Relaxed structures from a DFT study of Ge on Al's site in ScAl7N8 (Cm)

They can include metastable forms and reference structures, such as a clean host or a free molecule. Learned potentials proposed many of the starting structures, and made any amorphous part.

A periodic cell (Al27GeN32Sc4, net moment 1 μB), relaxed in HSE06:
64
Lattice="-5.0116 6.3218 5.4805 5.0116 6.3218 -5.4805 -5.0257 6.3218 -5.484" pbc="T T T"
Al 0.036 11.028 -8.184
N -0.636 9.466 -7.391
Al -2.524 9.484 -7.325
Al -2.449 12.639 -7.315
N -0.537 12.638 -7.309
Al -2.524 15.797 -7.329
N 2.434 6.303 -5.452
Ge -0.024 6.371 -5.476
Sc -0.008 9.446 -5.469
Al -4.985 9.499 -5.467
N -3.054 9.498 -5.479
N 2.065 9.464 -5.478
Sc -5.022 12.639 -5.481
N -2.958 12.642 -5.486
Al -4.972 15.782 -5.455
N -3.034 15.792 -5.475
Al -2.589 7.889 -4.532
Al 2.629 7.931 -4.522
N -5.53 8.037 -4.468
N -5.612 10.978 -4.509
Al -2.47 11.073 -4.545
N -0.586 11.133 -4.521
Al -2.466 14.207 -4.543
N -5.607 14.299 -4.504
N -5.527 17.235 -4.458
N -0.71 7.832 -4.444
Al -5.007 11.033 -2.751
Al 0.034 11.066 -2.759
N -3.077 4.723 -2.703
Al 0.019 4.766 -2.731
N 1.932 4.754 -2.736
Al -4.984 7.926 -2.707
N -3.093 7.917 -2.69
Al 0.01 7.885 -2.715
N 1.927 7.882 -2.74
N -3.089 11.057 -2.724
Al -5.005 14.241 -2.742
N -3.087 14.22 -2.725
N -0.566 12.642 -2.003
N -0.622 6.319 -1.924
N -5.649 9.489 -1.916
N -5.651 12.632 -1.892
Al -2.443 12.638 -1.86
Al -2.441 3.149 -1.825
N -0.526 3.16 -1.838
Al -2.512 6.32 -1.832
Al -2.442 9.488 -1.818
N -0.525 9.486 -1.817
Al -7.559 12.638 -1.842
Al -4.991 6.318 0.021
N -3.038 6.318 0.02
Sc -5.025 9.509 0.005
N -2.955 9.49 0.006
N -8.053 12.644 -0.013
Sc -0.15 12.634 -0.003
Al -2.468 4.721 0.937
Al -2.465 7.914 0.939
Al -7.568 11.089 0.939
N -5.595 7.827 0.959
Al -2.376 11.012 0.967
N -5.665 11.184 0.988
N -3.086 4.727 2.739
Al -4.974 7.894 2.719
N -3.082 7.907 2.741

A periodic cell (Al27GeN32Sc4, charge -5), relaxed in HSE06:
64
Lattice="-5.0116 6.3218 5.4805 5.0116 6.3218 -5.4805 -5.0257 6.3218 -5.484" pbc="T T T"
Al 0.033 11.058 -8.156
N -0.67 9.514 -7.461
Al -2.512 9.447 -7.319
N -0.559 12.632 -7.272
Al -2.469 12.633 -7.25
Sc -0.032 9.14 -5.517
Al -4.922 9.362 -5.479
N -3.01 9.434 -5.483
N -3.008 15.833 -5.482
Al -4.921 15.905 -5.478
N -3.162 6.312 -5.384
N 2.562 6.311 -5.377
N 2.051 9.407 -5.446
N -2.952 12.633 -5.428
Sc -5.061 12.633 -5.172
N -5.605 10.761 -4.623
Al -2.391 11.017 -4.573
N -0.52 11.069 -4.614
Al -2.392 14.248 -4.573
N -5.605 14.505 -4.624
Al -2.516 7.816 -4.47
Al 2.642 7.896 -4.476
N -5.506 7.975 -4.424
N -5.507 17.291 -4.423
N -0.752 7.968 -4.157
N -5.759 12.633 -2.98
Al -4.99 10.955 -2.829
N -3.04 10.973 -2.802
Al 0.005 11.064 -2.82
Al -4.99 14.311 -2.83
N -3.041 14.292 -2.802
N 1.94 4.75 -2.666
Al -4.978 7.885 -2.676
N 1.94 7.873 -2.667
N -3.1 4.738 -2.597
Al 0.021 4.746 -2.579
N -3.102 7.884 -2.597
Al 0.021 7.877 -2.579
N -0.676 12.633 -2.103
N -5.682 9.429 -1.98
Al -2.422 3.136 -1.792
N -0.514 3.062 -1.77
Al -2.452 6.311 -1.755
Al -7.523 9.497 -1.839
Al -2.421 9.486 -1.792
N -0.512 9.561 -1.768
Al -7.396 12.632 -1.845
Al -2.642 12.633 -1.796
N -0.571 6.311 -1.712
Ge -5.166 12.63 -0.848
Sc -0.216 12.633 -0.078
Al -4.955 6.312 0.028
N -2.961 9.537 0.034
Sc -5.044 9.804 -0.037
N -3.003 6.311 0.075
N -5.532 7.876 0.867
Al -2.435 4.672 0.968
Al -2.435 7.95 0.968
Al -2.371 11.048 1.005
Al -7.525 11.131 1.01
N -5.76 10.983 1.321
Al -5.006 7.88 2.661
N -3.116 4.715 2.752
N -3.115 7.907 2.752

A periodic cell (Al27GeN32Sc4, charge -4, net moment 1 μB), relaxed in HSE06:
64
Lattice="-5.0116 6.3218 5.4805 5.0116 6.3218 -5.4805 -5.0257 6.3218 -5.484" pbc="T T T"
Al 0.019 11.051 -8.143
N -0.682 9.5 -7.439
Al -2.529 9.463 -7.325
Al -2.475 12.633 -7.261
N -0.566 12.633 -7.269
Al -2.529 15.803 -7.325
Sc -0.018 9.172 -5.497
Al -4.94 9.389 -5.465
N -3.03 9.443 -5.489
N 2.069 9.412 -5.455
N -3.03 15.823 -5.488
Al -4.94 15.878 -5.464
N 2.552 6.311 -5.424
N -2.969 12.633 -5.441
Sc -5.067 12.633 -5.206
N -5.604 10.796 -4.577
Al -2.403 11.021 -4.585
N -0.532 11.078 -4.609
Al -2.404 14.245 -4.585
N -5.603 14.47 -4.577
Al -2.524 7.841 -4.482
Al 2.645 7.895 -4.494
N -5.495 7.966 -4.426
N -5.495 17.3 -4.426
N -0.77 7.993 -4.162
Al -4.991 10.968 -2.784
N -3.036 10.989 -2.802
Al -0.003 11.043 -2.823
N -5.815 12.633 -2.754
Al -4.991 14.298 -2.785
N -3.037 14.276 -2.802
N 1.937 4.756 -2.69
Al -4.993 7.893 -2.662
N 1.937 7.867 -2.69
N -3.115 4.741 -2.614
Al 0.015 4.746 -2.591
N -3.115 7.881 -2.613
Al 0.015 7.877 -2.591
N -0.621 12.633 -2.091
N -5.694 9.444 -1.959
Al -7.506 12.633 -1.924
Al -2.534 12.633 -1.854
Al -2.424 3.141 -1.804
N -0.519 3.076 -1.76
Al -2.463 6.311 -1.764
Al -2.423 9.482 -1.805
N -0.519 9.547 -1.76
N -0.576 6.311 -1.721
Ge -4.966 12.632 -0.723
Sc -0.175 12.633 -0.067
Al -4.959 6.311 0.03
N -2.943 9.532 0.025
Sc -5.029 9.772 -0.017
N -8.052 12.633 -0.03
N -3 6.311 0.073
N -5.544 7.867 0.872
Al -2.445 4.666 0.957
Al -2.445 7.957 0.957
Al -2.367 11.049 0.987
Al -7.535 11.105 0.998
N -5.78 10.955 1.316
N -3.132 4.695 2.732
Al -5.015 7.902 2.658
N -3.132 7.928 2.732

A periodic cell (Al27GeN32Sc4, charge +1), relaxed in DD-RSH-CAM:
64
Lattice="-5.0116 6.3218 5.4805 5.0116 6.3218 -5.4805 -5.0257 6.3218 -5.484" pbc="T T T"
Al 0.019 11.046 -8.217
N -0.633 9.485 -7.412
Al -2.521 9.48 -7.325
Al -2.442 12.642 -7.307
N -0.529 12.642 -7.306
Al -2.521 15.804 -7.325
N -2.953 6.321 -5.483
Ge 0.026 6.318 -5.451
N 1.938 6.32 -5.466
Al -4.997 9.484 -5.456
N -3.038 9.48 -5.466
Sc -0.008 9.503 -5.489
N 2.053 9.481 -5.482
N -2.968 12.642 -5.487
Al -4.997 15.8 -5.456
N -3.038 15.804 -5.466
N -0.583 7.788 -4.514
Al -2.496 7.889 -4.539
Al 2.559 7.939 -4.525
N -5.606 7.986 -4.502
N -5.607 10.975 -4.492
Al -2.474 11.081 -4.541
N -0.59 11.151 -4.494
Al -2.474 14.203 -4.541
N -5.608 14.309 -4.492
N -5.607 17.298 -4.502
N -3.08 4.725 -2.731
Al 0.035 4.763 -2.72
N 1.936 4.753 -2.729
Al -4.992 7.916 -2.736
N -3.08 7.915 -2.731
Al 0.035 7.878 -2.72
N 1.936 7.888 -2.729
Al -4.984 11.018 -2.744
N -3.084 11.048 -2.723
Al 0.025 11.082 -2.735
N -3.085 14.236 -2.723
Al -4.985 14.266 -2.744
N -0.626 6.32 -1.942
N -5.644 9.478 -1.932
Al -2.504 12.642 -1.869
N -0.629 12.642 -1.924
Al -2.437 3.162 -1.827
N -0.522 3.166 -1.832
Al -2.516 6.32 -1.844
Al -2.437 9.478 -1.827
N -0.521 9.474 -1.832
Al -7.483 12.642 -1.83
N -5.538 12.642 -1.789
Al -4.988 6.321 0.03
N -3.032 6.32 0.015
Sc -0.009 6.32 -0.001
Sc -5.02 9.46 -0.008
N -2.958 9.481 -0.002
Sc -10.032 12.641 -0.003
Al -2.465 4.728 0.944
Al -2.466 7.912 0.945
Al -7.508 11.073 0.941
N -5.602 7.812 0.987
Al -2.454 11.023 0.955
N -5.596 11.172 0.968
Al -4.987 7.88 2.745
N -3.075 4.756 2.758
N -3.075 7.885 2.759

A periodic cell (Al27GeN32Sc4, net moment 1 μB), relaxed in DD-RSH-CAM:
64
Lattice="-5.0116 6.3218 5.4805 5.0116 6.3218 -5.4805 -5.0257 6.3218 -5.484" pbc="T T T"
Al 0.008 11.045 -8.198
N -0.644 9.485 -7.406
Al -2.527 9.476 -7.326
Al -2.447 12.643 -7.308
N -0.537 12.647 -7.304
Al -2.529 15.802 -7.321
Sc 4.945 6.33 -5.486
Sc -0.017 9.443 -5.483
N -3.014 9.465 -5.459
N 2.047 9.478 -5.467
Sc -5.025 12.643 -5.458
N -2.957 12.637 -5.483
Al -5.004 15.795 -5.477
N -3.066 15.789 -5.473
N 2.152 6.352 -5.45
Al -4.974 9.482 -5.43
Al -2.482 7.84 -4.551
N -0.56 7.688 -4.548
Al 2.594 7.948 -4.512
N -5.568 8.01 -4.471
N -5.601 10.969 -4.487
Al -2.461 11.073 -4.543
N -0.58 11.129 -4.517
Al -2.462 14.211 -4.547
N -5.614 14.323 -4.514
N -5.577 17.281 -4.491
Al 0.029 11.072 -2.757
Al -5.004 14.275 -2.764
N -3.115 4.722 -2.684
Al 0.01 4.741 -2.669
N 1.927 4.751 -2.727
Al 0.033 7.842 -2.742
Al -4.98 7.925 -2.718
N -3.065 7.905 -2.727
N 1.935 7.885 -2.724
Al -4.997 11.044 -2.714
N -3.079 11.053 -2.732
N -3.086 14.238 -2.728
N -0.608 12.637 -1.968
N -0.625 6.317 -1.9
N -5.659 9.478 -1.926
N -0.526 9.465 -1.862
Al -2.483 12.644 -1.866
N -5.625 12.692 -1.919
N -0.527 3.14 -1.784
Al -2.444 3.156 -1.809
Al -2.514 6.314 -1.826
Al -2.438 9.482 -1.832
Al -7.521 12.649 -1.848
Al -4.991 6.325 0.029
N -3.035 6.32 0.025
N -2.937 9.483 -0.002
Sc -5.013 9.552 -0.001
Ge -4.96 12.465 -0.027
N -8.018 12.619 -0.013
Al -2.461 4.724 0.947
Al -2.469 7.918 0.942
N -5.592 7.835 0.963
Al -2.426 11.032 0.95
Al -7.58 11.055 0.972
N -5.731 11.097 1.124
N -3.085 4.743 2.748
Al -4.993 7.89 2.729
N -3.098 7.903 2.745

A periodic cell (Al27GeN32Sc4, charge -1), relaxed in DD-RSH-CAM:
64
Lattice="-5.0116 6.3218 5.4805 5.0116 6.3218 -5.4805 -5.0257 6.3218 -5.484" pbc="T T T"
Al 0.059 11.008 -8.165
N -0.63 9.449 -7.373
Al -2.516 9.477 -7.318
Al -2.446 12.633 -7.322
N -0.539 12.626 -7.306
Al -2.521 15.794 -7.339
Ge -0.025 6.547 -5.473
Al -5 9.5 -5.48
N -3.088 9.516 -5.491
N 2.108 9.458 -5.485
Sc -5.005 12.633 -5.467
N -2.939 12.644 -5.488
N -3.002 15.795 -5.473
Sc 0.021 9.363 -5.449
Al -4.941 15.777 -5.432
Al 2.636 7.878 -4.565
Al -2.451 11.062 -4.553
Al -2.665 7.916 -4.502
N -5.507 8.038 -4.465
N -5.605 10.969 -4.518
N -0.568 11.112 -4.543
Al -2.442 14.206 -4.544
N -5.587 14.297 -4.499
N -5.474 17.204 -4.424
N -0.859 7.931 -4.321
Al 0.037 4.793 -2.755
N 1.925 7.875 -2.755
Al -5.014 11.035 -2.757
Al 0.04 11.058 -2.776
N -3.051 4.725 -2.701
N 1.952 4.747 -2.739
Al -5 7.924 -2.696
Al -0.013 7.901 -2.694
N -3.077 11.051 -2.729
Al -4.999 14.209 -2.718
N -3.066 14.212 -2.731
N -3.133 7.915 -2.641
N -5.695 12.602 -1.961
N -0.53 12.645 -2.045
N -0.515 3.169 -1.867
N -0.615 6.321 -1.903
N -5.654 9.49 -1.917
Al -7.558 12.63 -1.856
Al -2.423 3.142 -1.832
Al -2.506 6.322 -1.821
Al -2.436 9.488 -1.805
N -0.516 9.502 -1.778
Al -2.406 12.628 -1.849
Al -4.985 6.31 0.023
N -3.029 6.311 0.028
N -2.945 9.486 0.018
Sc -5.017 9.553 0.002
N -2.354 12.563 0.011
Sc -0.165 12.612 -0.01
N -8.047 12.657 -0.019
Al -2.454 4.708 0.936
N -5.575 7.844 0.939
Al -2.447 7.913 0.942
Al -7.533 11.12 0.929
Al -2.32 11 0.965
N -5.623 11.265 0.958
N -3.093 4.709 2.727
Al -4.957 7.898 2.699
N -3.075 7.912 2.732

A periodic cell (Al27GeN32Sc4, charge -2, net moment 1 μB), relaxed in DD-RSH-CAM:
64
Lattice="-5.0116 6.3218 5.4805 5.0116 6.3218 -5.4805 -5.0257 6.3218 -5.484" pbc="T T T"
Al 0.024 11.019 -8.159
N -0.668 9.454 -7.406
Al -2.542 9.481 -7.34
Al -2.465 12.64 -7.321
N -0.559 12.634 -7.306
Al -2.543 15.801 -7.334
N 2.65 6.31 -5.455
Sc -0.014 9.325 -5.463
N 2.08 9.444 -5.472
Al -4.989 9.486 -5.477
N -3.078 9.504 -5.507
N -2.954 12.643 -5.49
Al -4.97 15.804 -5.451
N -3.048 15.797 -5.479
Sc -5.023 12.633 -5.435
Al -2.442 11.054 -4.575
N -0.567 11.119 -4.572
Al -2.45 14.22 -4.561
Al -2.587 7.9 -4.511
Al 2.656 7.912 -4.53
N -5.498 8.041 -4.455
N -5.614 10.938 -4.537
N -5.606 14.335 -4.541
N -5.489 17.24 -4.433
N -0.807 7.992 -4.284
N 1.923 4.759 -2.751
Al -5.016 11.03 -2.755
N -3.064 11.044 -2.765
Al 0.012 11.053 -2.799
Al -5.036 14.236 -2.769
N -3.102 4.726 -2.667
Al -0.007 4.78 -2.726
Al -5.002 7.927 -2.693
Al -0.01 7.9 -2.69
N 1.923 7.879 -2.738
N -3.089 14.219 -2.74
N -3.132 7.908 -2.647
N -5.78 12.632 -2.186
N -0.554 12.647 -2.06
N -0.621 6.324 -1.868
N -5.688 9.482 -1.936
Al -7.594 12.645 -1.896
Al -2.429 12.626 -1.857
Al -2.448 3.141 -1.817
N -0.541 3.15 -1.834
Al -2.51 6.323 -1.813
Al -2.433 9.488 -1.821
N -0.524 9.521 -1.777
Ge -4.922 12.524 -0.25
Al -4.994 6.325 0.017
N -3.037 6.316 0.033
N -2.925 9.497 0.009
Sc -5.006 9.627 -0.022
Sc -0.166 12.637 -0.023
N -8.049 12.657 -0.036
Al -2.466 4.701 0.937
N -5.588 7.862 0.914
Al -2.46 7.926 0.932
Al -2.342 11.03 0.947
Al -7.584 11.106 0.953
N -5.749 11.156 1.076
N -3.125 4.705 2.719
Al -4.996 7.911 2.677
N -3.124 7.933 2.711

A periodic cell (Al27GeN32Sc4, charge -3), relaxed in DD-RSH-CAM:
64
Lattice="-5.0116 6.3218 5.4805 5.0116 6.3218 -5.4805 -5.0257 6.3218 -5.484" pbc="T T T"
Al 0.02 11.027 -8.141
N -0.678 9.462 -7.414
Al -2.546 9.479 -7.344
Al -2.479 12.635 -7.301
N -0.574 12.627 -7.292
Al -2.548 15.803 -7.334
Sc -0.021 9.22 -5.456
N 2.083 9.429 -5.467
Al -4.999 9.457 -5.484
N -3.099 9.49 -5.53
N -2.966 12.638 -5.476
N -3.022 15.824 -5.466
Al -4.944 15.848 -5.435
Sc -5.046 12.621 -5.34
Al -2.411 11.021 -4.602
N -0.539 11.118 -4.609
Al -2.442 14.224 -4.567
N -5.591 14.396 -4.564
Al -2.607 7.914 -4.487
Al 2.632 7.892 -4.534
N -5.512 7.995 -4.465
N -5.61 10.874 -4.533
N -5.495 17.276 -4.416
N -0.912 8.207 -4.1
N -3.023 11.012 -2.81
Al 0 11.041 -2.824
Al -5.04 14.258 -2.785
N -3.096 4.729 -2.662
Al 0 4.791 -2.694
N 1.924 4.762 -2.744
Al -5.03 7.907 -2.688
N 1.916 7.871 -2.73
Al -4.992 11.027 -2.708
N -3.088 14.216 -2.747
N -3.176 7.886 -2.614
Al -0.013 7.919 -2.623
N -5.824 12.652 -2.44
N -0.565 12.648 -2.075
N -5.712 9.454 -1.952
Al -2.436 12.597 -1.894
Al -7.571 12.655 -1.932
Al -2.453 3.136 -1.811
N -0.553 3.141 -1.837
Al -2.499 6.323 -1.795
N -0.606 6.326 -1.809
Al -2.409 9.471 -1.84
N -0.502 9.56 -1.723
Ge -4.813 12.434 -0.359
Sc -4.997 9.675 -0.053
Al -4.979 6.329 0.019
N -3.016 6.312 0.048
N -2.919 9.491 0.003
N -2.439 12.61 0.007
Sc -0.158 12.624 -0.046
N -8.034 12.667 -0.049
N -5.586 7.874 0.901
Al -2.443 7.934 0.938
Al -2.348 11.014 0.949
Al -2.454 4.683 0.954
Al -7.535 11.135 0.961
N -5.704 11.189 1.109
N -3.14 4.699 2.723
Al -5.007 7.918 2.66
N -3.142 7.948 2.704

A periodic cell (Al27GeN32Sc4, charge -4, net moment 1 μB), relaxed in DD-RSH-CAM:
64
Lattice="-5.0116 6.3218 5.4805 5.0116 6.3218 -5.4805 -5.0257 6.3218 -5.484" pbc="T T T"
Al 0.004 11.032 -8.131
N -0.693 9.468 -7.426
Al -2.545 9.458 -7.333
Al -2.476 12.633 -7.291
N -0.58 12.633 -7.284
Al -2.545 15.808 -7.333
Sc 0.011 9.184 -5.493
N 2.103 9.424 -5.458
N -3.06 9.466 -5.507
N -2.951 12.633 -5.469
N -3.061 15.801 -5.507
N 2.641 6.311 -5.412
Al -4.958 9.431 -5.446
Al -4.959 15.835 -5.446
Sc -5.03 12.633 -5.318
Al -2.392 11.015 -4.598
N -0.526 11.09 -4.615
Al -2.392 14.252 -4.598
Al -2.567 7.869 -4.485
Al 2.67 7.905 -4.505
N -5.601 10.868 -4.549
N -5.601 14.398 -4.549
N -5.475 7.997 -4.418
N -5.475 17.269 -4.419
N -0.845 8.107 -4.144
Al -4.986 11.003 -2.76
N -3.025 10.978 -2.822
Al -0.014 11.038 -2.824
Al -4.986 14.263 -2.76
N -3.024 14.289 -2.822
N 1.928 4.751 -2.717
Al -5.007 7.913 -2.65
N 1.928 7.872 -2.717
N -3.143 4.743 -2.604
Al 0.005 4.728 -2.626
N -3.142 7.88 -2.605
Al 0.005 7.894 -2.626
N -5.836 12.633 -2.496
N -0.597 12.633 -2.082
N -5.705 9.476 -1.946
Al -7.574 12.633 -1.916
Al -2.514 12.634 -1.862
Al -2.413 3.151 -1.823
Al -2.486 6.311 -1.782
N -0.586 6.311 -1.788
Al -2.414 9.472 -1.822
N -0.515 3.083 -1.742
N -0.516 9.539 -1.743
Ge -4.773 12.633 -0.654
Al -4.964 6.311 0.019
N -2.909 9.52 0.023
Sc -5.001 9.761 -0.012
N -8.024 12.633 -0.038
Sc -0.178 12.633 -0.049
N -3.002 6.312 0.058
Al -2.452 4.68 0.949
N -5.537 7.854 0.865
Al -2.452 7.943 0.949
Al -2.342 11.039 0.975
Al -7.579 11.075 0.996
N -5.858 10.834 1.338
N -3.148 4.695 2.718
Al -5.026 7.907 2.656
N -3.148 7.928 2.718

A periodic cell (Al27GeN32Sc4, charge -5), relaxed in DD-RSH-CAM:
64
Lattice="-5.0116 6.3218 5.4805 5.0116 6.3218 -5.4805 -5.0257 6.3218 -5.484" pbc="T T T"
Al 0.032 11.057 -8.158
N -0.671 9.515 -7.46
Al -2.512 9.449 -7.321
Al -2.469 12.633 -7.252
N -0.56 12.632 -7.272
Sc -0.032 9.153 -5.516
Al -4.926 9.366 -5.476
N -3.014 9.438 -5.485
N -3.012 15.829 -5.484
Al -4.925 15.901 -5.475
N -3.162 6.312 -5.374
N 2.577 6.311 -5.379
N 2.051 9.406 -5.449
N -2.954 12.633 -5.431
Sc -5.064 12.633 -5.175
N -5.606 10.763 -4.622
Al -2.392 11.019 -4.573
N -0.523 11.074 -4.609
Al -2.393 14.246 -4.574
N -5.605 14.504 -4.622
Al -2.515 7.82 -4.468
Al 2.645 7.895 -4.48
N -5.508 7.98 -4.423
N -5.509 17.286 -4.422
N -0.758 7.988 -4.15
N -5.749 12.634 -2.977
Al -4.99 10.954 -2.832
N -3.038 10.974 -2.804
Al 0.008 11.065 -2.817
Al -4.99 14.312 -2.833
N -3.039 14.292 -2.804
N 1.939 4.749 -2.668
Al -4.98 7.887 -2.678
N 1.939 7.874 -2.669
N -3.104 4.737 -2.595
Al 0.018 4.743 -2.582
N -3.105 7.885 -2.595
Al 0.017 7.88 -2.581
N -0.662 12.633 -2.096
N -5.682 9.428 -1.98
Al -7.396 12.632 -1.852
Al -2.419 3.135 -1.794
N -0.513 3.06 -1.766
Al -2.456 6.311 -1.755
Al -7.523 9.495 -1.84
Al -2.418 9.487 -1.795
N -0.512 9.564 -1.764
Al -2.63 12.633 -1.796
N -0.576 6.311 -1.717
Ge -5.171 12.631 -0.851
Sc -0.213 12.633 -0.068
Al -4.957 6.312 0.029
N -2.96 9.538 0.031
Sc -5.044 9.791 -0.036
N -3.003 6.311 0.075
N -5.535 7.871 0.872
Al -2.434 4.669 0.966
Al -2.434 7.953 0.966
Al -2.368 11.049 1.001
Al -7.525 11.126 1.012
N -5.767 10.962 1.328
N -3.113 4.712 2.747
Al -5.003 7.879 2.664
N -3.113 7.909 2.747

A periodic cell (Al27GeN32Sc4, net moment 1 μB), relaxed in DD-RSH-CAM:
64
Lattice="-5.0116 6.3218 5.4805 5.0116 6.3218 -5.4805 -5.0257 6.3218 -5.484" pbc="T T T"
Al 0.035 11.026 -8.186
N -0.637 9.466 -7.392
Al -2.524 9.483 -7.326
Al -2.448 12.639 -7.315
N -0.537 12.638 -7.309
Al -2.524 15.797 -7.33
N 2.44 6.301 -5.45
Ge -0.038 6.372 -5.476
Sc -0.007 9.447 -5.471
Al -4.986 9.498 -5.464
N -3.054 9.498 -5.478
N 2.067 9.464 -5.478
Sc -5.021 12.639 -5.481
N -2.957 12.642 -5.486
Al -4.972 15.783 -5.451
N -3.033 15.792 -5.475
Al -2.586 7.889 -4.53
Al 2.63 7.932 -4.523
N -5.532 8.037 -4.468
N -5.612 10.978 -4.509
Al -2.468 11.074 -4.545
N -0.586 11.133 -4.52
Al -2.464 14.206 -4.544
N -5.606 14.3 -4.503
N -5.527 17.235 -4.458
N -0.711 7.832 -4.444
Al -5.008 11.031 -2.752
Al 0.033 11.068 -2.76
N -3.079 4.723 -2.704
Al 0.018 4.767 -2.732
N 1.931 4.754 -2.736
Al -4.985 7.928 -2.709
N -3.095 7.917 -2.69
Al 0.008 7.884 -2.716
N 1.926 7.882 -2.74
N -3.089 11.058 -2.723
Al -5.005 14.242 -2.742
N -3.087 14.22 -2.725
N -0.567 12.642 -2.003
N -0.623 6.319 -1.925
N -5.65 9.489 -1.918
N -5.654 12.631 -1.892
Al -2.442 12.639 -1.859
Al -2.439 3.149 -1.825
N -0.526 3.16 -1.837
Al -2.512 6.32 -1.833
Al -2.441 9.488 -1.818
N -0.525 9.486 -1.816
Al -7.558 12.638 -1.843
Al -4.992 6.318 0.023
N -3.037 6.318 0.02
Sc -5.023 9.508 0.004
N -2.953 9.49 0.007
N -8.051 12.645 -0.013
Sc -0.149 12.634 -0.003
Al -2.465 4.72 0.938
Al -2.463 7.915 0.94
Al -7.566 11.089 0.939
N -5.595 7.827 0.96
Al -2.373 11.011 0.967
N -5.665 11.184 0.987
N -3.088 4.727 2.739
Al -4.976 7.892 2.719
N -3.084 7.907 2.741

A periodic cell (Al27GeN32Sc4, net moment 1 μB), relaxed in HSE06:
64
Lattice="-5.0116 6.3218 5.4805 5.0116 6.3218 -5.4805 -5.0257 6.3218 -5.484" pbc="T T T"
Al 0.008 11.046 -8.196
N -0.643 9.485 -7.405
Al -2.527 9.476 -7.325
Al -2.448 12.643 -7.308
N -0.537 12.647 -7.304
Al -2.529 15.802 -7.32
Sc 4.944 6.33 -5.486
N 2.152 6.352 -5.45
Sc -0.018 9.443 -5.483
N -3.014 9.465 -5.46
N 2.046 9.478 -5.468
Sc -5.026 12.643 -5.458
N -2.958 12.637 -5.483
Al -5.003 15.795 -5.479
N -3.067 15.789 -5.474
Al -4.972 9.482 -5.433
Al -2.484 7.841 -4.552
N -0.56 7.688 -4.548
Al 2.592 7.947 -4.512
N -5.568 8.009 -4.471
N -5.6 10.969 -4.487
Al -2.463 11.072 -4.543
N -0.58 11.129 -4.517
Al -2.464 14.212 -4.548
N -5.614 14.323 -4.515
N -5.576 17.281 -4.491
Al 0.03 11.071 -2.756
Al -5.003 14.273 -2.763
N -3.114 4.722 -2.684
Al 0.011 4.74 -2.667
N 1.928 4.751 -2.727
Al 0.034 7.844 -2.741
Al -4.979 7.923 -2.716
N -3.064 7.905 -2.727
N 1.936 7.885 -2.724
Al -4.996 11.045 -2.713
N -3.078 11.053 -2.732
N -3.085 14.238 -2.728
N -0.607 12.637 -1.967
N -0.624 6.317 -1.899
N -5.658 9.478 -1.925
N -0.525 9.465 -1.862
Al -2.483 12.644 -1.865
N -5.624 12.692 -1.919
N -0.527 3.14 -1.784
Al -2.445 3.156 -1.809
Al -2.514 6.314 -1.825
Al -2.439 9.482 -1.832
Al -7.522 12.649 -1.848
Al -4.99 6.325 0.027
N -3.035 6.32 0.025
N -2.938 9.483 -0.003
Sc -5.014 9.552 -0.001
Ge -4.958 12.465 -0.029
N -8.019 12.619 -0.013
Al -2.463 4.725 0.946
Al -2.471 7.917 0.941
Al -2.428 11.033 0.95
N -5.592 7.835 0.963
Al -7.582 11.054 0.971
N -5.731 11.097 1.124
N -3.084 4.743 2.749
Al -4.993 7.892 2.73
N -3.097 7.903 2.746

A periodic cell (Al27GeN32Sc4, charge -4, net moment 1 μB), relaxed in HSE06:
64
Lattice="-5.0116 6.3218 5.4805 5.0116 6.3218 -5.4805 -5.0257 6.3218 -5.484" pbc="T T T"
Al 0.007 11.031 -8.131
N -0.69 9.467 -7.426
Al -2.543 9.458 -7.332
Al -2.474 12.633 -7.285
N -0.575 12.633 -7.285
Al -2.543 15.808 -7.332
Sc 0.008 9.174 -5.493
N 2.1 9.428 -5.463
N -3.064 9.458 -5.507
N -2.953 12.633 -5.463
N -3.064 15.808 -5.507
N 2.633 6.312 -5.413
Al -4.962 9.428 -5.449
Al -4.962 15.838 -5.449
Sc -5.029 12.633 -5.311
Al -2.393 11.009 -4.605
N -0.524 11.084 -4.621
Al -2.392 14.257 -4.606
Al -2.571 7.864 -4.485
Al 2.661 7.909 -4.507
N -5.6 10.868 -4.547
N -5.6 14.398 -4.546
N -5.48 7.994 -4.419
N -5.479 17.273 -4.419
N -0.842 8.092 -4.148
Al -4.98 11.009 -2.754
N -3.019 10.985 -2.825
Al -0.013 11.035 -2.829
Al -4.98 14.257 -2.754
N -3.018 14.281 -2.826
N 1.933 4.753 -2.716
Al -5.005 7.913 -2.651
N 1.933 7.869 -2.715
N -3.138 4.741 -2.603
Al 0.01 4.733 -2.625
N -3.138 7.882 -2.603
Al 0.01 7.89 -2.625
N -5.832 12.633 -2.49
N -0.602 12.633 -2.092
N -5.702 9.478 -1.946
Al -7.573 12.633 -1.906
Al -2.516 12.633 -1.861
Al -2.416 3.146 -1.824
Al -2.484 6.312 -1.78
N -0.586 6.311 -1.783
Al -2.416 9.477 -1.824
N -0.515 3.086 -1.749
N -0.515 9.536 -1.75
Ge -4.777 12.633 -0.632
Sc -0.18 12.633 -0.058
Al -4.963 6.311 0.018
N -2.911 9.517 0.018
Sc -5.003 9.771 -0.013
N -8.039 12.633 -0.031
N -3.001 6.311 0.061
N -5.535 7.86 0.859
Al -2.452 4.679 0.952
Al -2.452 7.943 0.952
Al -2.35 11.036 0.973
Al -7.583 11.08 0.996
N -5.855 10.849 1.334
N -3.145 4.696 2.721
Al -5.024 7.909 2.652
N -3.145 7.927 2.721
